Relaxed structures: Pm-3m Mg3NF3(100) on Fm-3m LiBr(100)

4 cells of Mg3NF3(100) on 5 of LiBr(100), with [001] along [01-3]; the film is strained by +2.9% and +2.9% in the plane and −1.2% along its normal. The learned potential PET-MAD placed the film on the substrate, for up to three pairs of terminations. DFT then relaxed up to 6 Å on each side of the interface, with the rest of the substrate held and the rest of the film rigid, and the same atoms of each slab alone.

The interface (35 Br, 60 F, 35 Li, 60 Mg and 20 N atoms), relaxed in r2SCAN+rVV10:
210
Lattice="3.8478 7.6956 0 -7.6956 3.8478 0 0 0 51.2" pbc="T T F"
Br -1.922 1.92 6.51
Br -5.77 5.768 6.51
Br -1.922 5.768 6.51
Br 1.925 5.768 6.51
Br -1.922 9.615 6.51
Li -7.694 3.849 6.744
Li -3.846 3.849 6.744
Li 0.002 3.849 6.744
Li -3.846 7.697 6.744
Li 0.002 7.697 6.744
Li -1.912 1.931 9.223
Li -5.76 5.779 9.223
Li -1.912 5.779 9.223
Li 1.936 5.779 9.223
Li -1.912 9.627 9.223
Br -3.846 3.845 9.307
Br 0.002 3.845 9.307
Br -3.846 7.692 9.307
Br 0.002 7.692 9.307
Br -3.846 11.54 9.307
Li 0 0 11.99
Br -1.924 1.924 11.99
Li -3.848 3.848 11.99
Li 0 3.848 11.99
Br -5.772 5.772 11.99
Br -1.924 5.772 11.99
Br 1.924 5.772 11.99
Li -3.848 7.696 11.99
Li 0 7.696 11.99
Br -1.924 9.62 11.99
Br 0 0 14.71
Li -1.924 1.924 14.71
Br -3.848 3.848 14.71
Br 0 3.848 14.71
Li -5.772 5.772 14.71
Li -1.924 5.772 14.71
Li 1.924 5.772 14.71
Br -3.848 7.696 14.71
Br 0 7.696 14.71
Li -1.924 9.62 14.71
Li 0 0 17.431
Br -1.924 1.924 17.431
Li -3.848 3.848 17.431
Li 0 3.848 17.431
Br -5.772 5.772 17.431
Br -1.924 5.772 17.431
Br 1.924 5.772 17.431
Li -3.848 7.696 17.431
Li 0 7.696 17.431
Br -1.924 9.62 17.431
Li -1.953 1.829 20.058
Li -5.686 5.741 20.065
Li -2.017 5.791 20.057
Li 1.944 5.856 20.063
Li -1.928 9.614 20.077
Br -7.662 3.84 20.164
Br -3.855 3.806 20.159
Br -0.008 3.84 20.163
Br -3.85 7.726 20.173
Br -0.038 7.692 20.168
Li -0.024 3.805 22.66
Br -1.258 1.557 23.189
Br -2.273 5.033 23.196
Br 1.21 6.052 23.193
Br -5.474 6.413 23.185
Br -1.941 9.583 23.408
Li -3.169 2.831 23.998
Li -6.757 4.505 23.994
Li -0.991 6.936 24
Li -4.585 8.608 23.996
F -0.027 3.796 25.843
Mg -1.019 1.845 25.915
Mg -1.979 4.786 25.916
Mg 0.963 5.746 25.916
Mg -5.774 6.651 25.915
N -2.971 2.833 26.027
N -6.762 4.7 26.026
N -0.989 6.739 26.028
N -4.78 8.604 26.026
F -3.876 5.719 26.099
F 1.896 7.643 26.099
Mg -4.861 3.774 26.191
Mg -2.892 7.661 26.194
Mg -0.048 8.627 26.194
Mg -3.856 10.507 26.192
F -1.953 9.566 26.437
F -0.98 1.908 28.092
Mg -2.849 2.867 28.124
F -1.914 4.746 28.092
Mg -6.796 4.822 28.124
F 0.924 5.681 28.091
Mg -0.956 6.615 28.125
F -5.838 6.691 28.091
Mg -4.903 8.57 28.124
F -4.817 3.855 28.181
F -2.937 7.58 28.183
F 0.033 8.582 28.183
F -3.938 10.55 28.181
Mg -0.992 1.871 30.208
N -2.904 2.839 30.205
Mg -4.838 3.798 30.203
F -0.028 3.794 30.208
N -6.769 4.766 30.205
Mg -1.95 4.757 30.209
F -3.876 5.718 30.221
Mg 0.935 5.716 30.209
Mg -5.802 6.678 30.208
N -0.984 6.67 30.205
Mg -2.914 7.637 30.203
F 1.895 7.641 30.221
N -4.848 8.597 30.205
Mg -0.025 8.604 30.203
F -1.953 9.565 30.201
Mg -3.88 10.527 30.203
F -0.991 1.87 32.279
Mg -2.914 2.832 32.279
F -4.838 3.794 32.279
Mg -6.762 4.756 32.279
F -1.953 4.756 32.279
F 0.933 5.718 32.279
F -5.8 6.68 32.279
Mg -0.991 6.68 32.279
F -2.914 7.641 32.279
Mg -4.838 8.604 32.279
F -0.029 8.604 32.279
F -3.877 10.527 32.279
Mg -0.991 1.87 34.344
N -2.914 2.832 34.344
Mg -4.838 3.794 34.344
F -0.029 3.794 34.344
N -6.762 4.756 34.344
Mg -1.953 4.756 34.344
F -3.876 5.718 34.344
Mg 0.933 5.718 34.344
Mg -5.8 6.68 34.344
N -0.991 6.68 34.344
Mg -2.914 7.641 34.344
F 1.895 7.641 34.344
N -4.838 8.604 34.344
Mg -0.029 8.604 34.344
F -1.953 9.565 34.344
Mg -3.877 10.527 34.344
F -0.991 1.87 36.41
Mg -2.914 2.832 36.41
F -4.838 3.794 36.41
Mg -6.762 4.756 36.41
F -1.953 4.756 36.41
F 0.933 5.718 36.41
F -5.8 6.68 36.41
Mg -0.991 6.68 36.41
F -2.914 7.641 36.41
Mg -4.838 8.604 36.41
F -0.029 8.604 36.41
F -3.877 10.527 36.41
Mg -0.991 1.87 38.476
N -2.914 2.832 38.476
Mg -4.838 3.794 38.476
F -0.029 3.794 38.476
N -6.762 4.756 38.476
Mg -1.953 4.756 38.476
F -3.876 5.718 38.476
Mg 0.933 5.718 38.476
Mg -5.8 6.68 38.476
N -0.991 6.68 38.476
Mg -2.914 7.641 38.476
F 1.895 7.641 38.476
N -4.838 8.604 38.476
Mg -0.029 8.604 38.476
F -1.953 9.565 38.476
Mg -3.877 10.527 38.476
F -0.993 1.87 40.544
Mg -2.916 2.831 40.543
F -4.841 3.793 40.544
Mg -6.764 4.755 40.543
F -1.956 4.756 40.544
F 0.931 5.717 40.544
F -5.803 6.68 40.544
Mg -0.992 6.678 40.543
F -2.917 7.641 40.544
Mg -4.84 8.602 40.543
F -0.032 8.604 40.544
F -3.88 10.527 40.544
Mg -0.997 1.866 42.632
N -2.918 2.831 42.605
Mg -4.845 3.79 42.632
F -0.031 3.794 42.595
N -6.766 4.755 42.605
Mg -1.96 4.756 42.633
F -3.879 5.718 42.595
Mg 0.927 5.713 42.632
Mg -5.808 6.68 42.633
N -0.995 6.679 42.605
Mg -2.921 7.637 42.632
F 1.893 7.642 42.595
N -4.842 8.603 42.605
Mg -0.036 8.604 42.633
F -1.955 9.566 42.595
Mg -3.884 10.528 42.633
Mg -2.918 2.832 44.631
Mg -6.766 4.756 44.631
Mg -0.994 6.68 44.631
Mg -4.842 8.603 44.631
F -0.998 1.868 44.701
F -4.846 3.792 44.701
F -1.962 4.757 44.701
F 0.926 5.716 44.701
F -5.809 6.681 44.701
F -2.922 7.64 44.701
F -0.038 8.605 44.701
F -3.886 10.529 44.701

The strained slab of Pm-3m Mg3NF3(100) alone (60 F, 60 Mg and 20 N atoms), relaxed in r2SCAN+rVV10:
140
Lattice="3.8478 7.6956 0 -7.6956 3.8478 0 0 0 32" pbc="T T F"
F -0.031 3.79 6.598
F -3.879 5.713 6.598
F 1.893 7.637 6.598
F -1.955 9.561 6.598
Mg -0.993 1.866 6.76
N -2.917 2.827 6.771
Mg -4.841 3.789 6.76
N -6.765 4.752 6.771
Mg -1.956 4.752 6.76
Mg 0.93 5.712 6.76
Mg -5.802 6.675 6.76
N -0.993 6.675 6.771
Mg -2.917 7.638 6.76
N -4.841 8.599 6.771
Mg -0.031 8.599 6.76
Mg -3.88 10.524 6.76
F -0.993 1.865 8.84
Mg -2.916 2.828 8.844
F -4.84 3.789 8.84
Mg -6.764 4.752 8.844
F -1.954 4.752 8.84
F 0.932 5.713 8.84
F -5.802 6.676 8.84
Mg -0.992 6.676 8.844
F -2.916 7.637 8.84
Mg -4.84 8.6 8.844
F -0.03 8.599 8.84
F -3.879 10.524 8.84
Mg -0.991 1.865 10.918
N -2.915 2.828 10.916
Mg -4.839 3.79 10.918
F -0.029 3.79 10.915
N -6.763 4.752 10.916
Mg -1.953 4.752 10.918
F -3.877 5.714 10.915
Mg 0.933 5.713 10.918
Mg -5.801 6.676 10.918
N -0.991 6.676 10.916
Mg -2.915 7.637 10.918
F 1.895 7.638 10.914
N -4.839 8.6 10.916
Mg -0.029 8.6 10.918
F -1.953 9.561 10.915
Mg -3.877 10.523 10.918
F -0.989 1.866 12.989
Mg -2.913 2.828 12.989
F -4.837 3.79 12.989
Mg -6.761 4.752 12.989
F -1.951 4.752 12.989
F 0.934 5.714 12.989
F -5.799 6.676 12.989
Mg -0.989 6.676 12.989
F -2.913 7.638 12.989
Mg -4.837 8.6 12.989
F -0.027 8.6 12.989
F -3.875 10.524 12.989
Mg -0.989 1.866 15.055
N -2.913 2.828 15.055
Mg -4.837 3.79 15.055
F -0.028 3.79 15.055
N -6.761 4.752 15.055
Mg -1.951 4.752 15.055
F -3.875 5.714 15.055
Mg 0.934 5.714 15.055
Mg -5.799 6.676 15.055
N -0.989 6.676 15.055
Mg -2.913 7.638 15.055
F 1.896 7.638 15.055
N -4.837 8.6 15.055
Mg -0.027 8.6 15.055
F -1.951 9.562 15.055
Mg -3.875 10.524 15.055
F -0.989 1.866 17.121
Mg -2.913 2.828 17.121
F -4.837 3.79 17.121
Mg -6.761 4.752 17.121
F -1.951 4.752 17.121
F 0.934 5.714 17.121
F -5.799 6.676 17.121
Mg -0.989 6.676 17.121
F -2.913 7.638 17.121
Mg -4.837 8.6 17.121
F -0.027 8.6 17.121
F -3.875 10.524 17.121
Mg -0.989 1.866 19.186
N -2.913 2.828 19.186
Mg -4.837 3.79 19.186
F -0.028 3.79 19.186
N -6.761 4.752 19.186
Mg -1.951 4.752 19.186
F -3.875 5.714 19.186
Mg 0.934 5.714 19.186
Mg -5.799 6.676 19.186
N -0.989 6.676 19.186
Mg -2.913 7.638 19.186
F 1.896 7.638 19.186
N -4.837 8.6 19.186
Mg -0.027 8.6 19.186
F -1.951 9.562 19.186
Mg -3.875 10.524 19.186
F -0.992 1.866 21.255
Mg -2.915 2.827 21.254
F -4.84 3.79 21.255
Mg -6.763 4.751 21.254
F -1.954 4.752 21.255
F 0.932 5.714 21.255
F -5.802 6.676 21.255
Mg -0.991 6.675 21.254
F -2.916 7.638 21.255
Mg -4.839 8.598 21.254
F -0.03 8.6 21.255
F -3.878 10.524 21.255
Mg -0.996 1.862 23.343
N -2.917 2.827 23.316
Mg -4.844 3.786 23.343
F -0.03 3.79 23.306
N -6.765 4.751 23.316
Mg -1.959 4.752 23.344
F -3.878 5.714 23.306
Mg 0.928 5.71 23.343
Mg -5.806 6.676 23.344
N -0.993 6.675 23.316
Mg -2.92 7.634 23.343
F 1.894 7.638 23.306
N -4.841 8.599 23.316
Mg -0.035 8.6 23.344
F -1.954 9.562 23.306
Mg -3.883 10.524 23.344
Mg -2.917 2.828 25.341
Mg -6.764 4.752 25.341
Mg -0.993 6.676 25.341
Mg -4.84 8.6 25.341
F -0.997 1.864 25.412
F -4.845 3.788 25.412
F -1.96 4.753 25.411
F 0.927 5.712 25.412
F -5.808 6.677 25.411
F -2.921 7.636 25.412
F -0.036 8.601 25.411
F -3.884 10.525 25.411

The interface (35 Br, 60 F, 35 Li, 60 Mg and 20 N atoms), relaxed in r2SCAN+rVV10:
210
Lattice="3.8478 7.6956 0 -7.6956 3.8478 0 0 0 51.2" pbc="T T F"
Br -1.922 1.92 6.513
Br -5.77 5.768 6.513
Br -1.922 5.768 6.513
Br 1.925 5.768 6.513
Br -1.922 9.615 6.513
Li -7.694 3.849 6.747
Li -3.846 3.849 6.747
Li 0.002 3.849 6.747
Li -3.846 7.697 6.747
Li 0.002 7.697 6.747
Li -1.912 1.931 9.226
Li -5.76 5.779 9.226
Li -1.912 5.779 9.226
Li 1.936 5.779 9.226
Li -1.912 9.627 9.226
Br -3.846 3.845 9.31
Br 0.002 3.845 9.31
Br -3.846 7.692 9.31
Br 0.002 7.692 9.31
Br -3.846 11.54 9.31
Li 0 0 11.993
Br -1.924 1.924 11.993
Li -3.848 3.848 11.993
Li 0 3.848 11.993
Br -5.772 5.772 11.993
Br -1.924 5.772 11.993
Br 1.924 5.772 11.993
Li -3.848 7.696 11.993
Li 0 7.696 11.993
Br -1.924 9.62 11.993
Br 0 0 14.714
Li -1.924 1.924 14.714
Br -3.848 3.848 14.714
Br 0 3.848 14.714
Li -5.772 5.772 14.714
Li -1.924 5.772 14.714
Li 1.924 5.772 14.714
Br -3.848 7.696 14.714
Br 0 7.696 14.714
Li -1.924 9.62 14.714
Li 0 0 17.434
Br -1.924 1.924 17.434
Li -3.848 3.848 17.434
Li 0 3.848 17.434
Br -5.772 5.772 17.434
Br -1.924 5.772 17.434
Br 1.924 5.772 17.434
Li -3.848 7.696 17.434
Li 0 7.696 17.434
Br -1.924 9.62 17.434
Li -1.805 1.881 20.088
Br -0.06 3.869 20.125
Li 1.931 5.71 20.089
Li -1.937 5.841 20.062
Br -3.851 7.739 20.127
Li -1.968 9.635 20.089
Br -3.835 11.487 20.125
Br -3.758 3.858 20.197
Li -5.854 5.843 20.162
Br 0.008 7.712 20.297
Li -3.8 4.365 22.73
Br -5.823 5.773 22.777
Li -0.03 7.646 22.991
Br -2.329 6.378 23.243
Br -1.55 1.221 23.269
Br 1.237 5.361 23.281
Br -1.265 9.973 23.275
Li -0.075 3.178 23.829
Li -6.998 3.83 23.824
Li -4.553 7.649 23.833
F 0.043 3.139 25.671
F -6.978 3.921 25.662
F -4.573 7.656 25.676
F -3.818 4.698 25.829
Mg -1.165 0.898 25.911
Mg -4.666 2.764 25.89
Mg 0.89 5.034 25.911
Mg -2.721 6.709 25.905
F -2.891 1.905 25.982
F -0.914 5.836 25.986
F 1.869 6.788 25.981
F -1.844 8.607 25.957
F -5.772 5.793 27.831
N -0.938 1.005 27.941
N -4.827 2.91 27.933
Mg 0.025 2.918 27.868
Mg -6.734 3.875 27.857
Mg -3.848 4.816 27.88
N 1.005 4.815 27.941
Mg -4.777 7.7 27.86
F -3.84 9.641 27.917
Mg -2.874 1.952 28.009
F -1.897 3.859 27.962
Mg -0.95 5.785 28.011
N -2.882 6.728 27.954
Mg 1.946 6.749 28.007
Mg -1.918 8.667 27.96
F 0.024 7.711 28.05
Mg -0.905 1.004 30.015
F -2.871 1.961 30.025
Mg -4.831 2.933 30.011
F 0.036 2.901 30.005
F -6.722 3.882 30.002
F -3.858 4.825 30.006
Mg 1.003 4.785 30.016
F -0.941 5.768 30.028
Mg -2.91 6.74 30.016
F 1.964 6.749 30.024
F -4.798 7.7 30.007
F -1.931 8.683 30.017
N -0.947 0.981 32.087
Mg -2.871 1.943 32.087
N -4.795 2.905 32.087
Mg 0.014 2.905 32.087
Mg -6.719 3.867 32.087
F -1.909 3.867 32.087
Mg -3.833 4.829 32.087
N 0.976 4.829 32.087
F -5.757 5.791 32.087
Mg -0.947 5.791 32.087
N -2.871 6.753 32.087
Mg 1.938 6.753 32.087
Mg -4.795 7.714 32.087
F 0.014 7.714 32.087
Mg -1.909 8.676 32.087
F -3.833 9.638 32.087
Mg -0.947 0.981 34.152
F -2.871 1.943 34.152
Mg -4.795 2.905 34.152
F 0.014 2.905 34.152
F -6.719 3.867 34.152
F -3.833 4.829 34.152
Mg 0.976 4.829 34.152
F -0.947 5.791 34.152
Mg -2.871 6.753 34.152
F 1.938 6.753 34.152
F -4.795 7.714 34.152
F -1.909 8.676 34.152
N -0.947 0.981 36.218
Mg -2.871 1.943 36.218
N -4.795 2.905 36.218
Mg 0.014 2.905 36.218
Mg -6.719 3.867 36.218
F -1.909 3.867 36.218
Mg -3.833 4.829 36.218
N 0.976 4.829 36.218
F -5.757 5.791 36.218
Mg -0.947 5.791 36.218
N -2.871 6.753 36.218
Mg 1.938 6.753 36.218
Mg -4.795 7.714 36.218
F 0.014 7.714 36.218
Mg -1.909 8.676 36.218
F -3.833 9.638 36.218
Mg -0.947 0.981 38.284
F -2.871 1.943 38.284
Mg -4.795 2.905 38.284
F 0.014 2.905 38.284
F -6.719 3.867 38.284
F -3.833 4.829 38.284
Mg 0.976 4.829 38.284
F -0.947 5.791 38.284
Mg -2.871 6.753 38.284
F 1.938 6.753 38.284
F -4.795 7.714 38.284
F -1.909 8.676 38.284
N -0.947 0.981 40.349
N -4.795 2.905 40.349
F -1.911 3.867 40.346
N 0.977 4.829 40.349
F -5.759 5.791 40.346
N -2.871 6.753 40.349
F 0.013 7.715 40.346
F -3.835 9.639 40.346
Mg -2.873 1.942 40.357
Mg 0.015 2.904 40.358
Mg -6.721 3.865 40.357
Mg -3.833 4.828 40.358
Mg -0.949 5.789 40.357
Mg 1.939 6.752 40.358
Mg -4.797 7.713 40.357
Mg -1.909 8.676 40.358
Mg -0.954 0.981 42.43
F -2.873 1.939 42.425
Mg -4.802 2.904 42.43
F 0.011 2.905 42.425
F -6.721 3.863 42.425
F -3.837 4.829 42.425
Mg 0.969 4.828 42.43
F -0.949 5.787 42.425
Mg -2.878 6.752 42.43
F 1.935 6.753 42.425
F -4.797 7.711 42.425
F -1.913 8.677 42.425
N -0.953 0.98 44.502
Mg -2.877 1.941 44.521
N -4.801 2.904 44.502
Mg 0.009 2.904 44.521
Mg -6.725 3.865 44.521
Mg -3.839 4.827 44.521
N 0.971 4.828 44.502
Mg -0.953 5.789 44.521
N -2.877 6.752 44.502
Mg 1.933 6.751 44.521
Mg -4.801 7.713 44.521
Mg -1.915 8.675 44.521
F -1.914 3.865 44.692
F -5.762 5.789 44.692
F 0.01 7.713 44.692
F -3.838 9.637 44.692

The strained slab of Pm-3m Mg3NF3(100) alone (60 F, 60 Mg and 20 N atoms), relaxed in r2SCAN+rVV10:
140
Lattice="3.8478 7.6956 0 -7.6956 3.8478 0 0 0 32" pbc="T T F"
F -2.866 1.953 6.571
F 0.022 2.913 6.571
F -6.714 3.877 6.571
F -3.826 4.837 6.571
F -0.942 5.801 6.571
F 1.945 6.761 6.571
F -4.79 7.725 6.571
F -1.902 8.685 6.571
Mg -0.943 0.99 6.664
Mg -4.79 2.914 6.664
Mg 0.981 4.838 6.664
Mg -2.866 6.761 6.664
N -0.941 0.99 8.678
Mg -2.866 1.952 8.655
N -4.789 2.914 8.678
Mg 0.02 2.914 8.655
Mg -6.713 3.876 8.655
F -1.904 3.876 8.681
Mg -3.828 4.838 8.655
N 0.982 4.838 8.678
F -5.751 5.8 8.681
Mg -0.942 5.8 8.655
N -2.865 6.762 8.678
Mg 1.944 6.762 8.655
Mg -4.79 7.724 8.655
F 0.02 7.724 8.681
Mg -1.904 8.686 8.655
F -3.828 9.648 8.681
Mg -0.941 0.991 10.743
F -2.864 1.952 10.735
Mg -4.789 2.914 10.743
F 0.021 2.914 10.735
F -6.712 3.876 10.735
F -3.826 4.838 10.735
Mg 0.983 4.838 10.743
F -0.94 5.8 10.735
Mg -2.865 6.762 10.743
F 1.945 6.762 10.735
F -4.788 7.724 10.735
F -1.903 8.686 10.735
N -0.939 0.991 12.81
Mg -2.863 1.953 12.81
N -4.787 2.914 12.81
Mg 0.023 2.914 12.81
Mg -6.711 3.877 12.81
F -1.901 3.877 12.81
Mg -3.825 4.838 12.81
N 0.985 4.838 12.81
F -5.749 5.8 12.81
Mg -0.939 5.8 12.81
N -2.863 6.762 12.81
Mg 1.947 6.762 12.81
Mg -4.787 7.724 12.81
F 0.023 7.724 12.81
Mg -1.901 8.686 12.81
F -3.825 9.648 12.81
Mg -0.939 0.991 14.876
F -2.863 1.953 14.876
Mg -4.787 2.914 14.876
F 0.023 2.914 14.876
F -6.711 3.877 14.876
F -3.825 4.838 14.876
Mg 0.985 4.838 14.876
F -0.939 5.8 14.876
Mg -2.863 6.762 14.876
F 1.947 6.762 14.876
F -4.787 7.724 14.876
F -1.901 8.686 14.876
N -0.939 0.991 16.942
Mg -2.863 1.953 16.942
N -4.787 2.914 16.942
Mg 0.023 2.914 16.942
Mg -6.711 3.877 16.942
F -1.901 3.877 16.942
Mg -3.825 4.838 16.942
N 0.985 4.838 16.942
F -5.749 5.8 16.942
Mg -0.939 5.8 16.942
N -2.863 6.762 16.942
Mg 1.947 6.762 16.942
Mg -4.787 7.724 16.942
F 0.023 7.724 16.942
Mg -1.901 8.686 16.942
F -3.825 9.648 16.942
Mg -0.939 0.991 19.007
F -2.863 1.953 19.007
Mg -4.787 2.914 19.007
F 0.023 2.914 19.007
F -6.711 3.877 19.007
F -3.825 4.838 19.007
Mg 0.985 4.838 19.007
F -0.939 5.8 19.007
Mg -2.863 6.762 19.007
F 1.947 6.762 19.007
F -4.787 7.724 19.007
F -1.901 8.686 19.007
N -0.939 0.991 21.072
Mg -2.865 1.951 21.081
N -4.787 2.915 21.072
Mg 0.023 2.914 21.081
Mg -6.713 3.875 21.081
F -1.903 3.877 21.07
Mg -3.825 4.838 21.081
N 0.985 4.839 21.072
F -5.751 5.801 21.07
Mg -0.941 5.799 21.081
N -2.863 6.763 21.072
Mg 1.947 6.761 21.081
Mg -4.789 7.723 21.081
F 0.021 7.724 21.07
Mg -1.901 8.685 21.081
F -3.827 9.648 21.07
F -2.865 1.949 23.149
F 0.019 2.915 23.148
F -6.713 3.873 23.149
F -3.828 4.839 23.148
F -0.941 5.797 23.149
F 1.943 6.763 23.148
F -4.789 7.721 23.149
F -1.904 8.687 23.148
Mg -0.946 0.99 23.154
Mg -4.794 2.914 23.154
Mg 0.978 4.838 23.154
Mg -2.87 6.762 23.154
N -0.945 0.99 25.226
Mg -2.869 1.951 25.244
N -4.793 2.914 25.226
Mg 0.017 2.913 25.244
Mg -6.717 3.875 25.244
Mg -3.831 4.837 25.244
N 0.979 4.838 25.226
Mg -0.945 5.799 25.244
N -2.869 6.761 25.226
Mg 1.941 6.761 25.244
Mg -4.793 7.723 25.244
Mg -1.907 8.685 25.244
F -1.906 3.875 25.415
F -5.754 5.799 25.415
F 0.018 7.723 25.415
F -3.83 9.646 25.415
